Relaxed structures from a DFT study of Ga on Si's site next to Ga on Si's site in Si (Fd-3m)

They can include metastable forms and reference structures, such as a clean host or a free molecule. Learned potentials proposed many of the starting structures, and made any amorphous part.

A periodic cell (Ga2Si254), relaxed in r2SCAN:
256
Lattice="-10.8885 10.8885 10.8885 10.8885 -10.8885 10.8885 10.8885 10.8885 -10.8885" pbc="T T T"
Si 9.527 9.529 -9.527
Si 10.893 8.172 -8.167
Si 9.534 6.815 -6.806
Si 6.805 14.967 -6.802
Si 8.158 8.167 -5.453
Si 5.446 5.449 -5.443
Si 8.166 13.608 -5.444
Si 5.446 16.311 -5.423
Si 4.088 4.085 -4.081
Si 9.529 4.084 -4.082
Si 14.972 4.083 -4.083
Si 6.804 6.808 -4.082
Si 12.246 6.805 -4.087
Si 9.512 9.529 -4.097
Si 6.795 12.249 -4.09
Si 4.081 14.957 -4.069
Si 5.446 2.723 -2.717
Si 16.334 2.727 -2.72
Si 2.72 5.445 -2.721
Si 8.162 5.443 -2.723
Si 13.603 5.442 -2.724
Si 5.442 8.167 -2.721
Si 10.866 8.164 -2.744
Si 2.72 10.887 -2.721
Si 8.151 10.887 -2.736
Si 5.442 13.601 -2.714
Si 2.722 16.319 -2.707
Si 4.081 1.362 -1.36
Si 9.534 1.36 -1.351
Si 14.973 1.362 -1.362
Si 6.804 4.084 -1.357
Si 12.246 4.079 -1.361
Si 4.082 6.805 -1.361
Si 9.523 6.803 -1.363
Si 14.95 6.812 -1.354
Si 6.802 9.527 -1.361
Si 12.215 9.527 -1.392
Si 4.081 12.244 -1.355
Si 9.504 12.252 -1.381
Si 1.361 14.964 -1.351
Si 6.801 14.972 -1.36
Si 5.44 -0.002 0
Si 10.893 -0.001 0.007
Si 16.332 0.001 0
Si 2.719 2.723 0
Si 8.158 2.713 0.002
Si 13.611 2.722 0
Si 5.442 5.445 0.001
Si 10.866 5.422 -0.002
Si 2.72 8.166 0
Si 8.164 8.165 -0.001
Si 13.513 8.153 -0.012
Si -0.001 10.887 0
Si 5.443 10.886 0.003
Si 10.855 10.889 -0.033
Si 2.722 13.605 0.007
Si 8.161 13.611 -0.002
Si 0.008 16.34 0.002
Si 4.082 -1.361 1.362
Si 9.527 -1.362 1.363
Si 14.971 -1.361 1.361
Si 1.359 1.362 1.36
Si 6.799 1.355 1.363
Si 12.251 1.361 1.364
Si 17.694 1.362 1.359
Si -1.362 4.083 1.36
Si 4.08 4.083 1.361
Si 9.512 4.069 1.363
Si 14.968 4.082 1.364
Si 1.359 6.804 1.359
Si 6.802 6.805 1.361
Si 12.215 6.773 1.361
Si -1.361 9.53 1.364
Si 4.082 9.527 1.361
Si 9.525 9.526 1.36
Si 1.36 12.247 1.364
Si 6.804 12.25 1.363
Si -1.348 14.986 1.363
Si 4.083 14.971 1.363
Si 1.366 17.699 1.363
Si 5.444 -2.723 2.724
Si 10.886 -2.723 2.725
Si 16.329 -2.722 2.721
Si 2.721 0 2.723
Si 8.165 -0.002 2.723
Si 13.609 0 2.723
Si 19.053 0.001 2.721
Si -0.001 2.722 2.723
Si 5.437 2.717 2.722
Si 10.887 2.72 2.723
Si 16.332 2.722 2.722
Si -2.721 5.442 2.729
Si 2.72 5.445 2.721
Si 8.151 5.43 2.722
Si 13.608 5.443 2.725
Si 10.855 8.133 2.723
Si -0.001 8.166 2.722
Si 5.443 8.169 2.721
Si -2.722 10.89 2.725
Si 2.721 10.889 2.723
Si 8.164 10.886 2.72
Si 0.001 13.611 2.723
Si 5.444 13.612 2.725
Si -2.709 16.347 2.722
Si 2.723 16.333 2.723
Si 4.084 -4.084 4.085
Si 9.528 -4.088 4.086
Si 14.969 -4.083 4.084
Si 1.363 -1.359 4.084
Si 6.805 -1.363 4.085
Si 12.248 -1.362 4.084
Si 17.687 -1.36 4.078
Si -1.362 1.36 4.082
Si 4.08 1.358 4.084
Si 9.527 1.36 4.083
Si 14.968 1.361 4.081
Si 1.361 4.083 4.082
Si 6.795 4.076 4.083
Si 12.247 4.081 4.085
Si -1.358 6.805 4.087
Si 4.081 6.811 4.078
Si 9.504 6.784 4.086
Si 14.971 6.773 4.117
Si 12.235 9.431 4.097
Si -4.052 9.527 4.117
Si 1.36 9.53 4.081
Si 6.804 9.529 4.085
Si -1.36 12.251 4.085
Si 4.083 12.25 4.084
Si -4.063 14.994 4.086
Si 1.361 14.971 4.083
Si 5.445 -5.443 5.449
Si 2.722 -2.723 5.444
Si 8.164 -2.724 5.449
Si 13.607 -2.723 5.446
Si -0.002 0 5.443
Si 5.444 -0.001 5.444
Si 10.887 0 5.445
Si 16.326 -0.001 5.439
Si 2.721 2.723 5.443
Si 8.166 2.722 5.442
Si 13.609 2.72 5.445
Si 0.002 5.444 5.444
Si 10.885 5.441 5.447
Si 5.442 5.452 5.435
Si 2.722 8.172 5.439
Si 8.161 8.164 5.445
Si 0.001 10.889 5.445
Si 5.444 10.891 5.446
Si 10.894 10.868 5.438
Si -2.72 13.613 5.447
Si 2.721 13.611 5.445
Si -0.001 16.332 5.442
Si 13.609 8.133 5.477
Si -2.701 8.164 5.466
Si -5.412 10.889 5.477
Si 6.798 -4.077 6.817
Si 12.246 -4.088 6.804
Si 4.079 -1.358 6.805
Si 9.526 -1.362 6.806
Si 14.969 -1.362 6.805
Si 1.358 1.363 6.804
Si 6.805 1.364 6.801
Si 12.249 1.36 6.806
Si -1.363 4.084 6.803
Si 4.081 4.097 6.791
Si 9.525 4.08 6.807
Si -4.082 6.803 6.809
Si 1.361 6.815 6.798
Si 6.801 6.806 6.806
Si 12.246 6.784 6.828
Si -6.805 9.526 6.807
Si -1.348 9.529 6.82
Si 4.083 9.529 6.805
Si 9.524 9.521 6.808
Si 1.361 12.249 6.806
Si -4.063 12.252 6.828
Si 6.809 12.252 6.804
Si 5.446 2.743 8.145
Si 8.163 -5.442 8.169
Si 5.431 -2.71 8.183
Si 10.883 -2.724 8.168
Si 2.719 0.002 8.165
Si 8.167 0.006 8.165
Si -0.004 2.725 8.163
Si 10.89 2.722 8.166
Si -2.722 5.443 8.17
Si 8.166 5.447 8.166
Si 2.722 5.459 8.153
Si -5.444 8.165 8.169
Si 0.008 8.168 8.174
Si 5.442 8.168 8.167
Si 10.887 8.164 8.171
Si -8.165 10.886 8.168
Si -2.709 10.887 8.181
Si 2.723 10.889 8.167
Si 8.165 10.89 8.167
Si -0.001 13.608 8.166
Si 9.528 -9.525 9.524
Si 6.798 -6.794 9.534
Si 12.246 -6.807 9.524
Si 9.515 -4.077 9.534
Si 12.248 -1.363 9.527
Si 6.798 -1.341 9.535
Si 4.082 1.394 9.496
Si 9.531 1.364 9.527
Si 1.357 4.105 9.507
Si 6.807 4.087 9.525
Si -6.806 6.805 9.53
Si -1.363 6.808 9.528
Si 4.082 6.807 9.527
Si 9.526 6.806 9.531
Si -9.529 9.529 9.528
Si -4.084 9.527 9.53
Si 1.366 9.528 9.533
Si 6.804 9.527 9.528
Si 10.886 -10.886 10.888
Si 8.164 -8.162 10.887
Si 5.431 -5.428 10.901
Si 10.883 -5.443 10.887
Si 8.149 -2.71 10.901
Si 5.456 0.096 10.876
Si 8.187 2.743 10.886
Si 2.721 2.754 10.856
Si -5.446 5.445 10.89
Si -0.002 5.449 10.886
Si 5.445 5.446 10.887
Si -8.165 8.169 10.889
Si -2.724 8.167 10.89
Si 2.723 8.166 10.892
Si 8.165 8.168 10.89
Ga 4.235 -1.514 12.097
Si 1.347 1.374 12.154
Si 6.836 1.394 12.25
Si -1.364 4.085 12.244
Si 4.084 4.085 12.248
Si -4.084 6.805 12.25
Si 6.805 6.807 12.25
Si 6.798 -4.077 12.27
Si 1.359 6.806 12.251
Si 0.005 2.716 13.591
Si 5.476 2.754 13.611
Si -2.724 5.445 13.612
Si 2.724 5.445 13.608
Si 5.456 -2.735 13.707
Ga 2.568 0.153 13.764
Si -1.346 1.349 14.96
Si 4.178 1.374 14.985
Si -4.08 4.082 14.975
Si 1.372 4.067 14.96
Si -2.712 2.716 16.327
Si 2.741 2.716 16.327
Si 0.005 5.433 16.327
Si 1.372 1.349 17.678
Si -1.36 4.081 17.692
Si 0.005 2.716 19.045

A periodic cell (Ga2Si254, charge -1, net moment 1 μB), relaxed in r2SCAN:
256
Lattice="-10.8885 10.8885 10.8885 10.8885 -10.8885 10.8885 10.8885 10.8885 -10.8885" pbc="T T T"
Si 9.527 9.529 -9.528
Si 10.893 8.172 -8.166
Si 8.165 10.889 -8.167
Si 9.533 6.813 -6.806
Si 8.16 8.168 -5.451
Si 5.446 5.445 -5.443
Si 10.889 5.445 -5.445
Si 8.165 13.609 -5.445
Si 5.442 16.318 -5.43
Si 4.081 4.089 -4.077
Si 9.528 4.083 -4.083
Si 6.804 6.807 -4.083
Si 12.247 6.804 -4.084
Si 4.081 9.526 -4.083
Si 9.516 9.527 -4.093
Si 6.798 12.248 -4.089
Si 4.083 14.961 -4.072
Si 5.446 2.723 -2.721
Si 10.889 2.721 -2.721
Si 16.335 2.726 -2.721
Si 2.722 5.449 -2.717
Si 8.165 5.444 -2.722
Si 13.611 5.438 -2.728
Si 5.444 8.167 -2.721
Si 10.874 8.168 -2.736
Si 2.721 10.887 -2.721
Si 8.155 10.889 -2.733
Si 5.442 13.603 -2.716
Si 2.721 16.322 -2.711
Si 9.533 1.36 -1.353
Si 14.972 1.363 -1.361
Si 6.804 4.083 -1.359
Si 12.247 4.083 -1.362
Si 4.082 6.809 -1.357
Si 9.526 6.804 -1.362
Si 14.947 6.808 -1.358
Si 6.806 9.527 -1.36
Si 12.228 9.52 -1.375
Si 4.082 12.244 -1.356
Si 9.513 12.247 -1.374
Si 1.362 14.966 -1.354
Si 6.804 14.971 -1.36
Si 10.893 0 0.006
Si 16.33 0.001 0.002
Si 2.72 2.723 -0.002
Si 8.16 2.715 0.002
Si 13.611 2.725 0
Si 5.444 5.445 0.001
Si 10.874 5.43 0.002
Si 2.72 8.168 0.002
Si 8.169 8.168 0.002
Si 13.557 8.155 -0.011
Si 5.446 10.887 0.003
Si 10.873 10.896 -0.021
Si 2.722 13.606 0.006
Si 0.007 16.339 0.002
Si 4.082 -1.36 1.361
Si 9.527 -1.362 1.363
Si 14.971 -1.361 1.362
Si 1.362 1.359 1.36
Si 6.8 1.356 1.362
Si 12.252 1.363 1.363
Si 17.694 1.363 1.36
Si -1.357 4.078 1.362
Si 4.081 4.083 1.36
Si 9.516 4.073 1.361
Si 14.969 4.088 1.363
Si 1.358 6.805 1.36
Si 6.806 6.806 1.361
Si 12.228 6.791 1.354
Si 4.083 9.528 1.362
Si 9.535 9.527 1.361
Si 1.359 12.247 1.363
Si 6.808 12.25 1.363
Si -1.351 14.983 1.361
Si 4.084 14.971 1.363
Si 1.366 17.699 1.362
Si 5.442 -2.72 2.724
Si 10.888 -2.724 2.724
Si 2.722 -0.001 2.723
Si 8.165 -0.001 2.723
Si 13.611 0 2.722
Si 0.003 2.719 2.722
Si 5.438 2.717 2.722
Si 10.888 2.723 2.723
Si 16.332 2.725 2.721
Si -2.716 5.438 2.721
Si 2.721 5.445 2.721
Si 8.155 5.433 2.723
Si 13.61 5.452 2.723
Si 10.873 8.145 2.73
Si -0.003 8.166 2.721
Si 5.446 8.169 2.721
Si 2.721 10.888 2.722
Si 8.171 10.887 2.721
Si -0.001 13.61 2.723
Si 5.446 13.611 2.724
Si -2.712 16.343 2.723
Si 2.723 16.333 2.723
Si 4.084 -4.084 4.086
Si 9.527 -4.087 4.086
Si 1.363 -1.36 4.085
Si 6.805 -1.362 4.086
Si 12.251 -1.362 4.082
Si 17.688 -1.361 4.078
Si -1.36 1.36 4.083
Si 4.081 1.358 4.085
Si 9.528 1.361 4.082
Si 14.97 1.363 4.081
Si -4.083 4.082 4.085
Si 1.362 4.082 4.083
Si 6.797 4.077 4.082
Si 12.25 4.087 4.082
Si -1.361 6.804 4.085
Si 4.082 6.81 4.078
Si 9.513 6.792 4.081
Si 14.979 6.791 4.105
Si -4.069 9.52 4.105
Si 1.359 9.529 4.081
Si 6.808 9.529 4.083
Si 12.238 9.474 4.095
Si -1.365 12.248 4.082
Si 4.084 12.248 4.082
Si -4.07 14.986 4.081
Si 1.361 14.971 4.082
Si 5.446 -5.444 5.448
Si 2.723 -2.722 5.447
Si 8.165 -2.725 5.448
Si 13.609 -2.724 5.445
Si 0 0.001 5.445
Si 5.444 -0.001 5.447
Si 10.891 -0.001 5.441
Si 16.327 0 5.44
Si 2.721 2.722 5.445
Si 8.165 2.721 5.443
Si 13.61 2.723 5.444
Si 0.001 5.445 5.443
Si 10.886 5.443 5.446
Si 5.442 5.45 5.437
Si 2.722 8.172 5.44
Si 8.165 8.164 5.446
Si -0.001 10.889 5.444
Si 5.446 10.89 5.445
Si 10.89 10.865 5.442
Si -2.722 13.612 5.446
Si 2.722 13.607 5.441
Si 13.602 8.145 5.459
Si -2.708 8.168 5.458
Si -5.424 10.896 5.459
Si 6.798 -4.077 6.816
Si 12.247 -4.087 6.805
Si 4.081 -1.359 6.81
Si 9.532 -1.36 6.801
Si 1.362 1.36 6.809
Si 6.806 1.363 6.805
Si 12.25 1.361 6.804
Si -1.362 4.083 6.804
Si 4.083 4.094 6.795
Si 9.527 4.082 6.806
Si -4.082 6.804 6.806
Si 1.362 6.813 6.8
Si 6.803 6.806 6.805
Si 12.251 6.792 6.82
Si -1.351 9.527 6.817
Si 4.084 9.529 6.805
Si 9.521 9.529 6.812
Si -4.07 12.248 6.82
Si 1.361 12.249 6.804
Si 6.808 12.252 6.805
Si 4.082 14.967 6.801
Si 8.165 -5.443 8.168
Si 5.436 -2.714 8.184
Si 10.884 -2.725 8.167
Si 2.721 0 8.174
Si 8.172 -0.001 8.16
Si -0.002 2.724 8.166
Si 5.442 2.736 8.152
Si 10.889 2.721 8.167
Si -2.723 5.444 8.168
Si 8.166 5.445 8.167
Si 2.721 5.455 8.156
Si -5.446 8.168 8.163
Si 0.007 8.168 8.173
Si 5.443 8.166 8.168
Si 10.887 8.164 8.167
Si -2.712 10.889 8.177
Si 2.723 10.889 8.167
Si 8.161 10.888 8.171
Si 9.527 -9.525 9.524
Si 6.798 -6.795 9.534
Si 12.247 -6.806 9.524
Si 9.517 -4.077 9.534
Si 12.247 -1.362 9.527
Si 6.802 -1.337 9.53
Si 4.09 1.382 9.513
Si 9.528 1.363 9.527
Si 1.363 4.097 9.514
Si 6.806 4.084 9.526
Si -6.805 6.806 9.527
Si -1.361 6.807 9.529
Si 4.083 6.804 9.528
Si 9.527 6.806 9.529
Si -4.084 9.527 9.527
Si 1.366 9.528 9.533
Si 6.801 9.528 9.531
Si -6.807 12.25 9.525
Si 10.887 -10.887 10.886
Si 8.165 -8.163 10.886
Si 5.436 -5.427 10.897
Si 10.884 -5.444 10.886
Si 8.149 -2.714 10.897
Si 10.885 -0.001 10.889
Si 5.455 0.053 10.878
Si -2.723 2.723 10.887
Si 2.714 2.737 10.868
Si 8.18 2.736 10.891
Si -5.446 5.445 10.889
Si -0.002 5.445 10.887
Si 5.442 5.441 10.89
Si -8.165 8.169 10.887
Si -2.724 8.167 10.889
Si 2.723 8.164 10.891
Si 8.165 8.166 10.89
Si -5.447 10.887 10.887
Ga 4.141 -1.42 12.191
Si 1.349 1.372 12.197
Si 6.819 1.382 12.242
Si 4.083 4.075 12.25
Si 6.804 6.804 12.249
Si 6.802 -4.08 12.274
Si 9.522 -1.359 12.252
Si -1.368 4.089 12.251
Si -4.087 6.809 12.251
Si 1.361 6.802 12.251
Si 8.158 0 13.611
Si 0.002 2.72 13.587
Si 5.465 2.737 13.619
Si -2.727 5.449 13.61
Si 2.724 5.439 13.609
Si 5.441 8.164 13.609
Si 5.455 -2.733 13.664
Ga 2.663 0.059 13.67
Si -1.345 1.353 14.964
Si 4.136 1.372 14.983
Si -4.08 4.083 14.974
Si 1.368 4.066 14.964
Si 4.081 6.802 14.972
Si -2.712 2.716 16.327
Si 2.745 2.72 16.33
Si 0.006 5.434 16.327
Si 4.083 -1.361 17.686
Si 1.368 1.353 17.677
Si -1.36 4.082 17.693
Si 0.006 2.716 19.045
Si 2.723 -0.002 19.05
Si 1.361 -1.36 20.413

A periodic cell (Ga2Si254, charge -2), relaxed in r2SCAN:
256
Lattice="-10.8885 10.8885 10.8885 10.8885 -10.8885 10.8885 10.8885 10.8885 -10.8885" pbc="T T T"
Si 10.893 8.172 -8.167
Si 8.166 10.888 -8.167
Si 9.536 6.815 -6.805
Si 6.804 9.527 -6.805
Si 5.445 5.441 -5.442
Si 10.889 5.446 -5.442
Si 8.167 8.168 -5.442
Si 9.526 4.082 -4.084
Si 6.803 6.805 -4.084
Si 12.248 6.806 -4.079
Si 9.527 9.527 -4.079
Si 6.8 12.248 -4.087
Si 4.083 14.975 -4.081
Si 16.332 2.721 -2.723
Si 2.723 5.45 -2.715
Si 8.167 5.446 -2.72
Si 13.612 5.438 -2.727
Si 5.439 8.168 -2.725
Si 10.892 8.171 -2.713
Si 2.721 10.889 -2.722
Si 8.158 10.891 -2.727
Si 5.442 13.611 -2.723
Si 2.714 16.317 -2.706
Si 9.531 1.36 -1.357
Si 14.969 1.363 -1.358
Si 1.357 4.09 -1.355
Si 6.803 4.082 -1.362
Si 12.246 4.078 -1.367
Si 4.08 6.81 -1.357
Si 9.526 6.806 -1.357
Si 14.962 6.801 -1.364
Si 1.359 9.528 -1.36
Si 6.799 9.525 -1.367
Si 4.084 12.248 -1.358
Si 9.522 12.241 -1.364
Si 1.363 14.959 -1.348
Si 10.891 0.001 0.004
Si 16.322 -0.001 0.01
Si 2.722 2.721 -0.004
Si 8.167 2.723 0.002
Si 13.61 2.726 0.002
Si 0 5.448 0.005
Si 5.444 5.446 0.002
Si 10.896 5.441 -0.004
Si 2.722 8.17 0.004
Si 8.162 8.175 -0.004
Si 5.447 10.889 0.002
Si 2.72 13.601 0.01
Si 9.53 -1.362 1.366
Si 14.965 -1.362 1.367
Si 20.415 -1.36 1.359
Si 1.361 1.359 1.358
Si 6.802 1.36 1.36
Si 12.249 1.365 1.364
Si 17.691 1.363 1.363
Si -1.358 4.079 1.363
Si 4.08 4.081 1.36
Si 9.525 4.086 1.36
Si 14.966 4.092 1.366
Si 1.359 6.809 1.366
Si 6.807 6.804 1.36
Si 12.233 6.811 1.358
Si 4.085 9.528 1.364
Si 9.532 9.512 1.358
Si 1.359 12.244 1.367
Si 6.813 12.245 1.366
Si 4.084 14.97 1.363
Si 1.361 17.694 1.359
Si 5.439 -2.718 2.722
Si 16.331 -2.725 2.724
Si 2.719 -0.002 2.721
Si 8.166 0.001 2.723
Si 13.608 0.001 2.724
Si 0.003 2.718 2.722
Si 5.434 2.713 2.723
Si 10.888 2.728 2.724
Si 16.33 2.726 2.722
Si -2.718 5.438 2.72
Si 2.722 5.445 2.723
Si 8.15 5.429 2.73
Si 13.608 5.461 2.724
Si -0.005 8.169 2.723
Si 5.449 8.167 2.724
Si 10.872 8.151 2.724
Si 2.722 10.887 2.724
Si 8.182 10.887 2.724
Si -0.004 13.61 2.724
Si 5.447 13.609 2.722
Si -2.71 16.346 2.725
Si 2.721 16.333 2.722
Si 4.078 -4.079 4.084
Si 1.362 -1.359 4.085
Si 6.804 -1.361 4.084
Si 12.25 -1.362 4.082
Si -1.358 1.357 4.084
Si 4.077 1.356 4.085
Si 9.527 1.364 4.083
Si 14.968 1.364 4.083
Si -4.078 4.078 4.086
Si 1.36 4.083 4.084
Si 6.791 4.07 4.081
Si 12.249 4.093 4.083
Si -1.366 6.806 4.084
Si 4.085 6.806 4.083
Si 9.516 6.795 4.06
Si 1.358 9.529 4.082
Si 6.814 9.528 4.083
Ga 12.242 9.521 4.09
Si -1.368 12.249 4.082
Si 4.085 12.247 4.083
Si -4.069 14.987 4.076
Si 1.359 14.971 4.083
Si 5.439 -5.44 5.443
Si 2.72 -2.72 5.448
Si 8.167 -2.724 5.443
Si 13.609 -2.726 5.442
Si 0.001 -0.001 5.448
Si 5.442 -0.001 5.448
Si 10.893 0.001 5.439
Si 16.328 0.001 5.441
Si -2.72 2.718 5.443
Si 2.72 2.721 5.448
Si 8.164 2.723 5.446
Si 13.608 2.728 5.444
Si -0.003 5.446 5.443
Si 5.444 5.443 5.446
Si 10.888 5.458 5.444
Si -2.732 8.171 5.44
Si 2.722 8.172 5.439
Si 8.179 8.167 5.444
Si -0.005 10.888 5.442
Si 5.449 10.887 5.444
Si -2.727 13.612 5.446
Si 2.722 13.607 5.441
Si 13.609 8.151 5.46
Si 10.872 10.888 5.46
Si 14.962 -6.802 6.81
Si 6.803 -4.082 6.806
Si 12.248 -4.087 6.805
Si 4.081 -1.36 6.812
Si 9.535 -1.36 6.797
Si 14.967 -1.362 6.802
Si 1.361 1.36 6.812
Si 6.805 1.362 6.807
Si 12.249 1.364 6.805
Si -1.361 4.082 6.806
Si 4.083 4.084 6.807
Si 9.531 4.089 6.801
Si -4.087 6.806 6.805
Si 1.361 6.815 6.797
Si 6.81 6.81 6.801
Si 12.272 6.795 6.816
Si -1.366 9.527 6.805
Si 4.085 9.528 6.805
Si 9.516 9.551 6.816
Si -4.081 12.241 6.81
Si 1.359 12.246 6.802
Si 6.807 12.251 6.807
Si 4.081 14.968 6.801
Si 10.896 -8.162 8.17
Si 8.167 -5.446 8.165
Si 5.445 -2.724 8.17
Si 10.889 -2.724 8.165
Si 2.721 0 8.177
Si 8.178 -0.003 8.154
Si -0.003 2.724 8.17
Si 5.438 2.717 8.173
Si 10.886 2.723 8.168
Si -2.725 5.446 8.165
Si 8.166 5.445 8.167
Si 2.718 5.457 8.154
Si -5.441 8.175 8.17
Si -0.003 8.168 8.165
Si 5.444 8.165 8.168
Si 10.889 8.168 8.153
Si -2.718 10.891 8.174
Si 2.722 10.888 8.167
Si 8.15 10.881 8.182
Si -5.446 13.61 8.164
Si 0 13.606 8.163
Si 9.525 -9.526 9.525
Si 6.803 -6.804 9.529
Si 9.526 -4.082 9.529
Si 1.362 -1.359 9.545
Si 6.82 -1.354 9.512
Si 4.081 1.36 9.542
Si 9.525 1.362 9.527
Si -4.083 4.082 9.529
Si 1.367 4.099 9.512
Si 6.804 4.083 9.528
Si -6.805 6.804 9.525
Si -1.361 6.805 9.529
Si 4.083 6.804 9.527
Si 9.531 6.81 9.522
Si -4.078 9.525 9.533
Si 1.36 9.527 9.528
Si 6.791 9.53 9.541
Si -6.811 12.245 9.519
Si 8.167 -8.168 10.888
Si 5.443 -5.441 10.889
Si 2.736 -2.725 10.895
Si 8.162 -2.724 10.887
Si -0.004 0.015 10.895
Si 5.454 -0.023 10.878
Si 10.884 -0.001 10.89
Si -2.72 2.722 10.889
Si 2.698 2.733 10.878
Si 8.159 2.717 10.894
Si -5.446 5.446 10.888
Si -0.003 5.441 10.887
Si 5.438 5.438 10.894
Si 10.886 5.443 10.888
Si -8.169 8.167 10.883
Si -2.719 8.168 10.893
Si 2.72 8.163 10.89
Si 8.164 8.165 10.888
Si -5.446 10.889 10.885
Si 4.097 -1.36 12.235
Si 1.361 1.376 12.235
Si 9.525 4.084 12.249
Si 6.805 6.804 12.249
Si -6.809 9.528 12.246
Si 6.808 -4.087 12.258
Si 9.52 -1.36 12.251
Si 6.79 1.36 12.251
Si -1.366 4.087 12.258
Si 4.081 4.069 12.251
Si -4.088 6.81 12.251
Si 1.361 6.799 12.251
Si 5.437 -2.725 13.596
Ga 2.728 0.007 13.604
Si 8.155 0 13.611
Si -0.004 2.716 13.596
Si 5.454 2.733 13.634
Si -2.73 5.45 13.608
Si 2.721 5.434 13.611
Si 0.001 8.163 13.612
Si 4.085 -4.077 14.987
Si 6.787 -1.359 14.97
Si -1.356 1.364 14.987
Si 4.097 1.376 14.971
Si -4.09 4.09 14.975
Si 1.362 4.066 14.97
Si -1.361 6.801 14.973
Si 4.081 6.799 14.971
Si 5.447 -5.448 16.325
Si 5.437 0.015 16.336
Si -2.727 2.726 16.325
Si 2.736 2.716 16.336
Si 0.004 5.435 16.328
Si 4.085 -1.376 17.688
Si 1.345 1.364 17.688
Si -1.362 4.08 17.694
Si 2.719 -0.002 19.038
Si 1.36 -1.361 20.406
Si 0 -0.001 21.771
